Relaxed structures: Cm AlGa3N4(010) [wurtzite (11-20)] on R-3m SnSb2Te4(0001)

2 cells of AlGa3N4(010) on 7 of SnSb2Te4(0001), with [001] along [41-50]; the film is strained by +4.7% and −3.4% in the plane and −0.5% along its normal. The learned potential PET-MAD placed the film on the substrate, for up to three pairs of terminations. DFT then relaxed up to 6 Å on each side of the interface, with the rest of the substrate held and the rest of the film rigid, and the same atoms of each slab alone.

The interface (24 Al, 72 Ga, 96 N, 28 Sb, 14 Sn and 56 Te atoms), relaxed in r2SCAN+rVV10:
290
Lattice="-2.1665 11.2573 0 -8.6659 -7.5049 0 0 0 60.48" pbc="T T F"
Te -8.664 -2.498 7.778
Te -4.331 -2.498 7.778
Te -6.498 1.255 7.778
Te -2.165 1.255 7.778
Te -8.664 5.007 7.778
Te -4.331 5.007 7.778
Te -2.165 8.76 7.778
Sb -8.662 -7.498 9.443
Sb -6.495 -3.746 9.443
Sb -8.662 0.007 9.443
Sb -4.329 0.007 9.443
Sb -6.495 3.759 9.443
Sb -2.162 3.759 9.443
Sb -4.329 7.511 9.443
Te -8.668 -5.001 11.427
Te -6.501 -1.249 11.427
Te -2.168 -1.249 11.427
Te -8.668 2.504 11.427
Te -4.335 2.504 11.427
Te -6.501 6.256 11.427
Te -2.168 6.256 11.427
Sn -8.666 -2.502 13.3
Sn -4.333 -2.502 13.3
Sn -6.499 1.251 13.3
Sn -2.167 1.251 13.3
Sn -8.666 5.003 13.3
Sn -4.333 5.003 13.3
Sn -2.167 8.756 13.3
Te -6.499 -3.752 15.181
Te -8.666 0 15.181
Te -4.333 0 15.181
Te 0 0 15.181
Te -6.499 3.752 15.181
Te -2.167 3.752 15.181
Te -4.333 7.505 15.181
Sb -8.666 -5.003 17.156
Sb -6.499 -1.251 17.156
Sb -2.167 -1.251 17.156
Sb -8.666 2.502 17.156
Sb -4.333 2.502 17.156
Sb -6.499 6.254 17.156
Sb -2.167 6.254 17.156
Te -8.666 -2.502 18.813
Te -4.333 -2.502 18.813
Te -6.499 1.251 18.813
Te -2.167 1.251 18.813
Te -8.666 5.003 18.813
Te -4.333 5.003 18.813
Te -2.167 8.756 18.813
Te -6.499 -3.752 21.89
Te -8.666 0 21.89
Te -4.333 0 21.89
Te 0 0 21.89
Te -6.499 3.752 21.89
Te -2.167 3.752 21.89
Te -4.333 7.505 21.89
Sb -8.666 -5.003 23.547
Sb -6.499 -1.251 23.547
Sb -2.167 -1.251 23.547
Sb -8.666 2.502 23.547
Sb -4.333 2.502 23.547
Sb -6.499 6.254 23.547
Sb -2.167 6.254 23.547
Te -8.666 -2.502 25.523
Te -4.333 -2.502 25.523
Te -6.499 1.251 25.523
Te -2.167 1.251 25.523
Te -8.666 5.003 25.523
Te -4.333 5.003 25.523
Te -2.167 8.756 25.523
Sn -6.499 -3.752 27.403
Sn -8.666 0 27.403
Sn -4.333 0 27.403
Sn 0 0 27.403
Sn -6.499 3.752 27.403
Sn -2.167 3.752 27.403
Sn -4.333 7.505 27.403
Te -8.695 -5.026 29.238
Te -2.142 -1.195 29.241
Te -6.544 -1.211 29.25
Te -8.651 2.494 29.298
Te -4.369 2.476 29.329
Te -2.235 6.219 29.347
Te -6.518 6.26 29.254
Sb -4.195 -2.561 31.065
Sb -8.482 -2.517 31.157
Sb -2.07 8.602 31.194
Sb -4.206 4.912 31.251
Sb -6.351 1.267 31.415
Sb -2.003 1.323 31.401
Sb -8.582 4.795 31.466
Te -4.338 7.491 32.733
Te -6.381 -3.679 32.763
Te -8.681 -0.165 32.89
Te -4.225 -0.049 32.933
Te -2.103 3.857 32.982
Te -10.795 3.771 33.06
Te -6.597 3.574 33.3
N -8.644 -4.032 35.396
N -3.816 -3.049 35.398
N -6.984 0.343 35.446
N -9.697 1.68 35.408
N -4.913 2.594 35.362
Ga -10.05 -0.157 35.541
Ga -5.173 0.718 35.499
N -2.14 1.202 35.502
Ga -0.345 1.645 35.535
Ga -3.072 2.819 35.516
N -8.06 5.909 35.471
N -3.158 6.837 35.507
Al -6.867 -3.804 35.558
Al -7.913 1.903 35.572
Ga -6.305 6.386 35.639
Ga -4.167 8.396 35.658
Ga -9.429 -3.148 36.899
Ga -4.591 -2.183 36.923
N -9.228 -1.203 36.934
Ga -7.347 -0.817 36.916
N -4.332 -0.253 36.947
Ga -10.505 2.501 36.926
Ga -5.644 3.436 36.93
N -8.154 -6.828 36.962
N -6.481 -2.595 36.95
Al -2.491 0.127 36.956
N -7.538 3.049 36.999
N -2.672 4.052 36.953
Ga -8.437 4.79 36.958
N -5.383 5.374 36.966
Al -3.537 5.743 36.958
N -3.749 9.699 36.978
Ga -8.913 -5.955 38.543
N -8.669 -4.003 38.524
Al -6.821 -3.634 38.544
N -3.835 -3.063 38.528
Ga -9.985 -0.331 38.536
N -7.012 0.281 38.54
Ga -5.106 0.607 38.54
N -9.747 1.622 38.532
N -4.91 2.559 38.525
Ga -3.016 2.925 38.541
N -2.147 1.145 38.557
Al -7.897 1.988 38.556
N -8.09 5.918 38.552
Ga -6.183 6.238 38.564
N -3.223 6.778 38.556
Ga -4.105 8.558 38.568
N -8.163 -6.829 40.103
Ga -9.43 -3.151 40.096
N -6.479 -2.601 40.105
Ga -4.577 -2.207 40.103
N -9.246 -1.201 40.101
Ga -7.356 -0.823 40.102
N -4.331 -0.259 40.103
Al -2.485 0.118 40.112
Ga -10.512 2.479 40.1
N -7.558 3.027 40.112
Ga -5.654 3.416 40.099
N -2.675 4.038 40.105
Ga -8.44 4.805 40.107
N -5.406 5.367 40.11
Al -3.559 5.743 40.111
N -3.758 9.673 40.114
Ga -8.903 -5.957 41.675
N -8.665 -4.004 41.675
Al -6.815 -3.634 41.676
N -3.833 -3.074 41.675
Ga -9.986 -0.328 41.675
N -7.014 0.282 41.676
Ga -5.104 0.601 41.675
N -2.138 1.145 41.676
N -9.748 1.624 41.675
Al -7.899 1.995 41.676
N -4.916 2.554 41.675
Ga -3.018 2.922 41.675
N -8.097 5.911 41.676
Ga -6.187 6.229 41.675
N -3.222 6.774 41.676
Ga -4.102 8.551 41.675
N -8.166 -6.827 43.248
Ga -9.436 -3.152 43.248
N -6.471 -2.607 43.249
Ga -4.57 -2.205 43.248
N -9.249 -1.198 43.248
Ga -7.351 -0.83 43.248
N -4.332 -0.252 43.248
Al -2.482 0.119 43.249
Ga -10.52 2.477 43.248
N -7.554 3.022 43.249
Ga -5.653 3.424 43.248
N -2.681 4.035 43.249
Ga -8.435 4.799 43.248
N -5.415 5.377 43.248
Al -3.566 5.747 43.249
N -3.764 9.663 43.249
Ga -8.903 -5.957 44.821
N -8.665 -4.004 44.821
Al -6.815 -3.634 44.822
N -3.833 -3.074 44.821
Ga -9.986 -0.328 44.821
N -7.014 0.282 44.822
Ga -5.104 0.601 44.822
N -2.138 1.145 44.822
N -9.748 1.624 44.821
Al -7.899 1.995 44.822
N -4.916 2.554 44.821
Ga -3.018 2.922 44.822
N -8.097 5.911 44.822
Ga -6.187 6.229 44.822
N -3.222 6.774 44.822
Ga -4.102 8.551 44.822
N -8.166 -6.827 46.395
Ga -9.436 -3.152 46.395
N -6.471 -2.607 46.395
Ga -4.57 -2.205 46.394
N -9.249 -1.198 46.395
Ga -7.351 -0.83 46.395
N -4.332 -0.252 46.395
Al -2.482 0.119 46.395
Ga -10.52 2.477 46.395
N -7.554 3.022 46.395
Ga -5.653 3.424 46.394
N -2.681 4.035 46.395
Ga -8.435 4.799 46.395
N -5.415 5.377 46.395
Al -3.566 5.747 46.395
N -3.764 9.663 46.395
Ga -8.903 -5.957 47.968
N -8.665 -4.004 47.968
Al -6.815 -3.634 47.969
N -3.833 -3.074 47.968
Ga -9.986 -0.328 47.968
N -7.014 0.282 47.969
Ga -5.104 0.601 47.968
N -2.138 1.145 47.969
N -9.748 1.624 47.968
Al -7.899 1.995 47.969
N -4.916 2.554 47.968
Ga -3.018 2.922 47.968
N -8.097 5.911 47.969
Ga -6.187 6.229 47.968
N -3.222 6.774 47.969
Ga -4.102 8.551 47.968
Ga -9.44 -3.143 49.516
N -6.478 -2.612 49.533
Ga -4.575 -2.202 49.518
Ga -7.356 -0.829 49.515
N -4.337 -0.246 49.546
Al -2.485 0.113 49.513
Ga -10.524 2.485 49.516
N -7.561 3.016 49.533
Ga -5.659 3.427 49.518
N -2.682 4.03 49.536
Ga -8.439 4.8 49.515
N -5.42 5.382 49.546
Al -3.568 5.742 49.513
N -3.765 9.659 49.536
N -8.172 -6.815 49.553
N -9.256 -1.187 49.553
N -8.654 -3.999 51.124
Al -6.808 -3.64 51.137
N -3.823 -3.073 51.122
N -7.01 0.297 51.117
N -2.135 1.153 51.102
N -9.737 1.629 51.124
Al -7.891 1.989 51.137
N -4.907 2.556 51.122
N -8.093 5.925 51.117
N -3.218 6.782 51.102
Ga -8.91 -5.937 51.167
Ga -9.993 -0.308 51.167
Ga -5.104 0.622 51.168
Ga -3.017 2.915 51.152
Ga -6.187 6.251 51.168
Ga -4.1 8.543 51.152
Ga -7.433 -1.015 52.449
Al -2.543 -0.084 52.431
Ga -8.517 4.614 52.449
Al -3.627 5.545 52.431
Ga -4.7 -2.018 52.46
Ga -5.784 3.611 52.46
Ga -0.903 4.532 52.456
Ga -1.987 10.161 52.456
N -6.438 -2.571 52.612
N -7.521 3.058 52.612
N -2.649 4.042 52.649
N -3.732 9.671 52.649
N -8.157 -6.789 52.716
N -9.24 -1.161 52.716
N -4.299 -0.229 52.682
N -5.383 5.4 52.682

The strained slab of Cm AlGa3N4(010) [wurtzite (11-20)] alone (24 Al, 72 Ga and 96 N atoms), relaxed in r2SCAN+rVV10:
192
Lattice="-2.1665 11.2573 0 -8.6659 -7.5049 0 0 0 30.72" pbc="T T F"
N -8.628 -3.989 6.716
N -3.829 -3.043 6.678
N -9.712 1.639 6.716
N -4.913 2.586 6.678
N -6.981 0.288 6.753
N -2.112 1.194 6.792
N -8.064 5.916 6.753
N -3.196 6.822 6.792
Ga -5.228 0.767 6.925
Ga -0.366 1.722 6.922
Ga -3.105 2.752 6.932
Ga -6.311 6.395 6.925
Ga -1.449 7.351 6.922
Ga -4.188 8.381 6.931
Al -6.87 -3.835 6.956
Al -7.953 1.794 6.956
Ga -9.433 -3.136 8.224
Ga -4.574 -2.191 8.227
Ga -7.35 -0.841 8.244
Ga -10.516 2.493 8.224
Ga -5.657 3.438 8.227
Ga -8.433 4.788 8.244
N -8.153 -6.83 8.272
N -6.466 -2.6 8.3
N -9.237 -1.202 8.272
N -4.32 -0.256 8.273
Al -2.476 0.114 8.258
N -7.55 3.029 8.3
N -2.673 4.053 8.28
N -5.404 5.373 8.273
Al -3.559 5.743 8.258
N -3.756 9.682 8.28
N -3.835 -3.068 9.845
N -4.918 2.561 9.845
Ga -8.91 -5.96 9.871
N -8.669 -4.006 9.851
Al -6.819 -3.641 9.883
Ga -9.993 -0.332 9.871
N -7.012 0.278 9.864
Ga -5.104 0.604 9.875
N -2.146 1.141 9.871
N -9.753 1.623 9.851
Al -7.902 1.987 9.883
Ga -3.023 2.925 9.876
N -8.095 5.907 9.864
Ga -6.187 6.233 9.875
N -3.229 6.77 9.871
Ga -4.106 8.553 9.876
N -8.164 -6.833 11.429
Ga -9.432 -3.154 11.42
N -6.477 -2.603 11.436
Ga -4.574 -2.213 11.421
N -9.247 -1.204 11.429
Ga -7.357 -0.826 11.426
N -4.329 -0.263 11.43
Al -2.482 0.114 11.431
Ga -10.515 2.475 11.42
N -7.56 3.026 11.436
Ga -5.657 3.416 11.421
N -2.677 4.038 11.432
Ga -8.441 4.803 11.426
N -5.412 5.366 11.43
Al -3.566 5.742 11.431
N -3.76 9.667 11.432
Ga -8.904 -5.959 12.997
N -8.666 -4.007 12.998
Al -6.817 -3.636 12.998
N -3.834 -3.077 12.997
Ga -9.988 -0.331 12.997
N -7.016 0.28 12.998
Ga -5.105 0.599 12.998
N -2.14 1.143 12.998
N -9.749 1.622 12.998
Al -7.9 1.993 12.998
N -4.918 2.552 12.997
Ga -3.02 2.92 12.998
N -8.099 5.909 12.998
Ga -6.188 6.227 12.998
N -3.223 6.772 12.998
Ga -4.103 8.549 12.998
N -8.167 -6.829 14.571
Ga -9.438 -3.154 14.571
N -6.473 -2.609 14.572
Ga -4.572 -2.207 14.57
N -9.25 -1.201 14.571
Ga -7.353 -0.832 14.571
N -4.333 -0.254 14.571
Al -2.484 0.117 14.572
Ga -10.521 2.475 14.571
N -7.556 3.019 14.572
Ga -5.655 3.422 14.57
N -2.683 4.032 14.571
Ga -8.436 4.796 14.571
N -5.416 5.374 14.571
Al -3.567 5.745 14.572
N -3.766 9.661 14.571
Ga -8.904 -5.959 16.144
N -8.666 -4.007 16.144
Al -6.817 -3.636 16.145
N -3.834 -3.077 16.144
Ga -9.988 -0.331 16.144
N -7.016 0.28 16.145
Ga -5.105 0.599 16.144
N -2.14 1.143 16.145
N -9.749 1.622 16.144
Al -7.9 1.993 16.145
N -4.918 2.552 16.144
Ga -3.02 2.92 16.144
N -8.099 5.909 16.145
Ga -6.188 6.227 16.144
N -3.223 6.772 16.145
Ga -4.103 8.549 16.144
N -8.167 -6.829 17.717
Ga -9.438 -3.154 17.717
N -6.473 -2.609 17.718
Ga -4.572 -2.207 17.717
N -9.25 -1.201 17.717
Ga -7.353 -0.832 17.717
N -4.333 -0.254 17.717
Al -2.484 0.117 17.718
Ga -10.521 2.475 17.717
N -7.556 3.019 17.718
Ga -5.655 3.422 17.717
N -2.683 4.032 17.718
Ga -8.436 4.796 17.717
N -5.416 5.374 17.717
Al -3.567 5.745 17.718
N -3.766 9.661 17.718
Ga -8.904 -5.959 19.29
N -8.666 -4.007 19.291
Al -6.817 -3.636 19.291
N -3.834 -3.077 19.29
Ga -9.988 -0.331 19.29
N -7.016 0.28 19.291
Ga -5.105 0.599 19.291
N -2.14 1.143 19.291
N -9.749 1.622 19.291
Al -7.9 1.993 19.291
N -4.918 2.552 19.29
Ga -3.02 2.92 19.291
N -8.099 5.909 19.291
Ga -6.188 6.227 19.291
N -3.223 6.772 19.291
Ga -4.103 8.549 19.291
Ga -9.442 -3.146 20.838
Ga -4.577 -2.204 20.84
Ga -7.357 -0.831 20.838
Al -2.486 0.111 20.836
Ga -10.525 2.483 20.838
Ga -5.66 3.425 20.84
Ga -8.441 4.797 20.838
Al -3.57 5.739 20.836
N -8.174 -6.818 20.875
N -6.48 -2.615 20.856
N -9.257 -1.189 20.875
N -4.338 -0.249 20.869
N -7.563 3.014 20.856
N -2.683 4.028 20.859
N -5.422 5.38 20.869
N -3.766 9.657 20.859
N -8.656 -4.002 22.447
N -3.825 -3.075 22.444
N -7.012 0.294 22.44
N -2.136 1.151 22.424
N -9.739 1.627 22.447
N -4.908 2.554 22.444
N -8.095 5.923 22.44
N -3.219 6.779 22.424
Ga -8.912 -5.939 22.49
Al -6.81 -3.642 22.459
Ga -9.995 -0.311 22.49
Ga -5.105 0.62 22.49
Al -7.893 1.986 22.459
Ga -3.019 2.912 22.474
Ga -6.188 6.249 22.49
Ga -4.102 8.541 22.474
Ga -4.702 -2.02 23.782
Ga -7.435 -1.017 23.772
Al -2.545 -0.086 23.754
Ga -5.785 3.608 23.782
Ga -0.905 4.53 23.778
Ga -8.518 4.611 23.772
Al -3.628 5.543 23.754
Ga -1.988 10.159 23.778
N -6.439 -2.573 23.935
N -7.523 3.056 23.935
N -8.159 -6.791 24.039
N -9.242 -1.163 24.039
N -4.301 -0.231 24.005
N -2.651 4.04 23.971
N -5.384 5.397 24.005
N -3.734 9.668 23.971
